Relaxed structures from a DFT study of CHOH adsorbed on Cu(111)

They can include metastable forms and reference structures, such as a clean host or a free molecule. Learned potentials proposed many of the starting structures, and made any amorphous part.

A slab (CCu64H2O), relaxed in rev-vdW-DF2 with the first 32 atoms held:
68
Lattice="10.2041 0 0 -5.102 8.837 0 0 0 22.5" pbc="T T F"
Cu 1.276 0.736 6
Cu 3.826 0.736 6
Cu 6.378 0.736 6
Cu 8.929 0.736 6
Cu 0 2.946 6
Cu 2.551 2.946 6
Cu 5.102 2.946 6
Cu 7.653 2.946 6
Cu -1.276 5.155 6
Cu 1.275 5.155 6
Cu 3.826 5.155 6
Cu 6.378 5.155 6
Cu -2.551 7.364 6
Cu 0 7.364 6
Cu 2.551 7.364 6
Cu 5.102 7.364 6
Cu 0 0 8.083
Cu 2.551 0 8.083
Cu 5.102 0 8.083
Cu 7.653 0 8.083
Cu -1.276 2.209 8.083
Cu 1.275 2.209 8.083
Cu 3.826 2.209 8.083
Cu 6.378 2.209 8.083
Cu -2.551 4.418 8.083
Cu 0 4.418 8.083
Cu 2.551 4.418 8.083
Cu 5.102 4.418 8.083
Cu -3.827 6.628 8.083
Cu -1.276 6.628 8.083
Cu 1.276 6.628 8.083
Cu 3.826 6.628 8.083
Cu -0.031 1.485 10.139
Cu 3.796 3.705 10.148
Cu 6.351 3.703 10.148
Cu -0.03 5.907 10.15
Cu -3.858 8.109 10.146
Cu -1.314 8.123 10.132
Cu 1.256 8.122 10.137
Cu 3.799 8.111 10.144
Cu 2.519 1.495 10.15
Cu 5.073 1.496 10.153
Cu 7.623 1.49 10.151
Cu -1.303 3.71 10.155
Cu 1.241 3.713 10.156
Cu -2.552 5.898 10.18
Cu 2.492 5.901 10.184
Cu 5.071 5.906 10.154
Cu -0.037 7.458 12.142
Cu 1.243 0.744 12.207
Cu 8.89 0.743 12.211
Cu 3.785 0.772 12.219
Cu 6.344 0.774 12.22
Cu -0.042 2.903 12.165
Cu 2.52 2.969 12.205
Cu 5.066 2.977 12.214
Cu 7.609 2.965 12.209
Cu 3.779 5.179 12.221
Cu 6.35 5.179 12.218
Cu -2.581 7.392 12.207
Cu 2.513 7.4 12.209
Cu 5.067 7.38 12.215
Cu -1.284 5.158 12.338
Cu 1.215 5.185 12.336
C -0.018 4.918 13.913
H 0.012 3.94 14.425
H -0.103 6.741 14.501
O -0.075 5.838 14.899

A slab (CCu64H2O), relaxed in rev-vdW-DF2 with the first 32 atoms held:
68
Lattice="10.2041 0 0 -5.102 8.837 0 0 0 22.5" pbc="T T F"
Cu 1.276 0.736 6
Cu 3.826 0.736 6
Cu 6.378 0.736 6
Cu 8.929 0.736 6
Cu 0 2.946 6
Cu 2.551 2.946 6
Cu 5.102 2.946 6
Cu 7.653 2.946 6
Cu -1.276 5.155 6
Cu 1.275 5.155 6
Cu 3.826 5.155 6
Cu 6.378 5.155 6
Cu -2.551 7.364 6
Cu 0 7.364 6
Cu 2.551 7.364 6
Cu 5.102 7.364 6
Cu 0 0 8.083
Cu 2.551 0 8.083
Cu 5.102 0 8.083
Cu 7.653 0 8.083
Cu -1.276 2.209 8.083
Cu 1.275 2.209 8.083
Cu 3.826 2.209 8.083
Cu 6.378 2.209 8.083
Cu -2.551 4.418 8.083
Cu 0 4.418 8.083
Cu 2.551 4.418 8.083
Cu 5.102 4.418 8.083
Cu -3.827 6.628 8.083
Cu -1.276 6.628 8.083
Cu 1.276 6.628 8.083
Cu 3.826 6.628 8.083
Cu 2.511 1.499 10.146
Cu 5.066 1.494 10.139
Cu 1.24 3.703 10.148
Cu 3.784 3.704 10.146
Cu 6.347 3.695 10.15
Cu 5.068 5.898 10.135
Cu -3.849 8.127 10.135
Cu -1.302 8.121 10.15
Cu 3.795 8.119 10.145
Cu -0.057 1.478 10.183
Cu 7.633 1.48 10.157
Cu -1.303 3.7 10.151
Cu -2.579 5.908 10.155
Cu -0.029 5.907 10.151
Cu 2.517 5.938 10.183
Cu 1.259 8.115 10.157
Cu 5.129 7.349 12.143
Cu 1.24 0.751 12.208
Cu 3.772 0.765 12.207
Cu 6.283 0.791 12.17
Cu -0.039 2.961 12.221
Cu 2.505 2.972 12.216
Cu 5.05 2.979 12.207
Cu 7.62 2.971 12.204
Cu -1.307 5.173 12.217
Cu 1.242 5.181 12.221
Cu 3.796 5.179 12.208
Cu 6.35 5.164 12.215
Cu -2.572 7.384 12.215
Cu -0.039 7.38 12.204
Cu 8.875 0.737 12.33
Cu 2.523 7.41 12.331
C 2.921 8.624 13.903
H 7.174 0.278 14.412
H 4.497 7.715 14.511
O 3.712 8.168 14.899

A slab (CCu64H2O), relaxed in rev-vdW-DF2 with the first 32 atoms held:
68
Lattice="10.2041 0 0 -5.102 8.837 0 0 0 22.5" pbc="T T F"
Cu 1.276 0.736 6
Cu 3.826 0.736 6
Cu 6.378 0.736 6
Cu 8.929 0.736 6
Cu 0 2.946 6
Cu 2.551 2.946 6
Cu 5.102 2.946 6
Cu 7.653 2.946 6
Cu -1.276 5.155 6
Cu 1.275 5.155 6
Cu 3.826 5.155 6
Cu 6.378 5.155 6
Cu -2.551 7.364 6
Cu 0 7.364 6
Cu 2.551 7.364 6
Cu 5.102 7.364 6
Cu 0 0 8.083
Cu 2.551 0 8.083
Cu 5.102 0 8.083
Cu 7.653 0 8.083
Cu -1.276 2.209 8.083
Cu 1.275 2.209 8.083
Cu 3.826 2.209 8.083
Cu 6.378 2.209 8.083
Cu -2.551 4.418 8.083
Cu 0 4.418 8.083
Cu 2.551 4.418 8.083
Cu 5.102 4.418 8.083
Cu -3.827 6.628 8.083
Cu -1.276 6.628 8.083
Cu 1.276 6.628 8.083
Cu 3.826 6.628 8.083
Cu 2.521 1.486 10.148
Cu 5.077 1.492 10.146
Cu 3.797 3.691 10.144
Cu -0.037 5.91 10.146
Cu 2.516 5.909 10.144
Cu 5.07 5.908 10.142
Cu -1.297 8.123 10.125
Cu 1.252 8.12 10.148
Cu -0.032 1.484 10.153
Cu 7.625 1.49 10.155
Cu -1.31 3.698 10.151
Cu 1.239 3.693 10.15
Cu 6.342 3.723 10.178
Cu -2.599 5.901 10.156
Cu -3.871 8.109 10.158
Cu 3.818 8.099 10.179
Cu -2.529 7.418 12.145
Cu 8.896 0.744 12.221
Cu 1.241 0.756 12.207
Cu 3.798 0.762 12.214
Cu 6.346 0.759 12.215
Cu -0.047 2.961 12.217
Cu 2.497 2.951 12.215
Cu 5.057 2.952 12.212
Cu 7.61 2.973 12.218
Cu 3.732 5.136 12.16
Cu -1.317 5.177 12.207
Cu 1.218 5.17 12.21
Cu -0.028 7.387 12.212
Cu 2.505 7.383 12.211
Cu 6.303 5.186 12.33
Cu 5.079 7.361 12.346
C 5.488 6.158 13.92
H 4.632 5.693 14.438
H -3.09 6.996 14.495
O 6.321 6.569 14.899

A slab (CCu64H2O), relaxed in rev-vdW-DF2 with the first 32 atoms held:
68
Lattice="10.2041 0 0 -5.102 8.837 0 0 0 22.5" pbc="T T F"
Cu 1.276 0.736 6
Cu 3.826 0.736 6
Cu 6.378 0.736 6
Cu 8.929 0.736 6
Cu 0 2.946 6
Cu 2.551 2.946 6
Cu 5.102 2.946 6
Cu 7.653 2.946 6
Cu -1.276 5.155 6
Cu 1.275 5.155 6
Cu 3.826 5.155 6
Cu 6.378 5.155 6
Cu -2.551 7.364 6
Cu 0 7.364 6
Cu 2.551 7.364 6
Cu 5.102 7.364 6
Cu 0 0 8.083
Cu 2.551 0 8.083
Cu 5.102 0 8.083
Cu 7.653 0 8.083
Cu -1.276 2.209 8.083
Cu 1.275 2.209 8.083
Cu 3.826 2.209 8.083
Cu 6.378 2.209 8.083
Cu -2.551 4.418 8.083
Cu 0 4.418 8.083
Cu 2.551 4.418 8.083
Cu 5.102 4.418 8.083
Cu -3.827 6.628 8.083
Cu -1.276 6.628 8.083
Cu 1.276 6.628 8.083
Cu 3.826 6.628 8.083
Cu -0.022 1.492 10.143
Cu 2.522 1.483 10.144
Cu 5.072 1.483 10.145
Cu 7.618 1.493 10.142
Cu 1.248 3.7 10.147
Cu 3.796 3.699 10.14
Cu 6.344 3.703 10.145
Cu -2.581 5.913 10.148
Cu -0.027 5.913 10.15
Cu 3.795 8.12 10.144
Cu -1.304 3.706 10.15
Cu 2.523 5.92 10.162
Cu 5.067 5.925 10.162
Cu -3.881 8.109 10.177
Cu -1.305 8.116 10.152
Cu 1.272 8.107 10.176
Cu 1.245 0.77 12.212
Cu 3.79 0.752 12.214
Cu 6.339 0.765 12.21
Cu 8.895 0.83 12.158
Cu -0.034 2.986 12.216
Cu 2.511 2.954 12.208
Cu 5.07 2.954 12.206
Cu 7.611 2.984 12.212
Cu 3.789 5.113 12.18
Cu -1.313 5.186 12.217
Cu 1.231 5.17 12.201
Cu 6.347 5.175 12.199
Cu -2.596 7.387 12.216
Cu -0.028 7.388 12.218
Cu 2.529 7.385 12.333
Cu 5.043 7.409 12.324
C 3.781 7.508 13.89
H 3.763 8.462 14.447
O 3.828 6.447 14.758
H 3.849 6.755 15.686

A slab (CCu64H2O), relaxed in rev-vdW-DF2 with the first 32 atoms held:
68
Lattice="10.2041 0 0 -5.102 8.837 0 0 0 22.5" pbc="T T F"
Cu 1.276 0.736 6
Cu 3.826 0.736 6
Cu 6.378 0.736 6
Cu 8.929 0.736 6
Cu 0 2.946 6
Cu 2.551 2.946 6
Cu 5.102 2.946 6
Cu 7.653 2.946 6
Cu -1.276 5.155 6
Cu 1.275 5.155 6
Cu 3.826 5.155 6
Cu 6.378 5.155 6
Cu -2.551 7.364 6
Cu 0 7.364 6
Cu 2.551 7.364 6
Cu 5.102 7.364 6
Cu 0 0 8.083
Cu 2.551 0 8.083
Cu 5.102 0 8.083
Cu 7.653 0 8.083
Cu -1.276 2.209 8.083
Cu 1.275 2.209 8.083
Cu 3.826 2.209 8.083
Cu 6.378 2.209 8.083
Cu -2.551 4.418 8.083
Cu 0 4.418 8.083
Cu 2.551 4.418 8.083
Cu 5.102 4.418 8.083
Cu -3.827 6.628 8.083
Cu -1.276 6.628 8.083
Cu 1.276 6.628 8.083
Cu 3.826 6.628 8.083
Cu -0.042 1.495 10.148
Cu 2.519 1.484 10.146
Cu 1.242 3.693 10.142
Cu -0.03 5.908 10.14
Cu 2.525 5.915 10.142
Cu 5.076 5.913 10.146
Cu -3.87 8.126 10.127
Cu 3.786 8.126 10.148
Cu 5.073 1.489 10.155
Cu 7.616 1.494 10.153
Cu -1.309 3.725 10.182
Cu 3.8 3.698 10.152
Cu 6.348 3.699 10.155
Cu -2.563 5.901 10.158
Cu -1.29 8.106 10.158
Cu 1.222 8.108 10.182
Cu -2.651 7.422 12.147
Cu 1.227 0.766 12.21
Cu 3.788 0.753 12.207
Cu 6.334 0.751 12.221
Cu 8.883 0.763 12.217
Cu -0.035 2.961 12.209
Cu 2.528 2.952 12.209
Cu 5.072 2.963 12.219
Cu 7.619 2.975 12.221
Cu 1.296 5.143 12.157
Cu 3.809 5.172 12.209
Cu 6.344 5.179 12.207
Cu 2.52 7.386 12.209
Cu 5.052 7.391 12.21
Cu -1.288 5.193 12.339
Cu -0.04 7.356 12.339
C -0.482 6.169 13.922
H 0.36 5.683 14.445
H -2.066 7.084 14.498
O -1.286 6.634 14.901
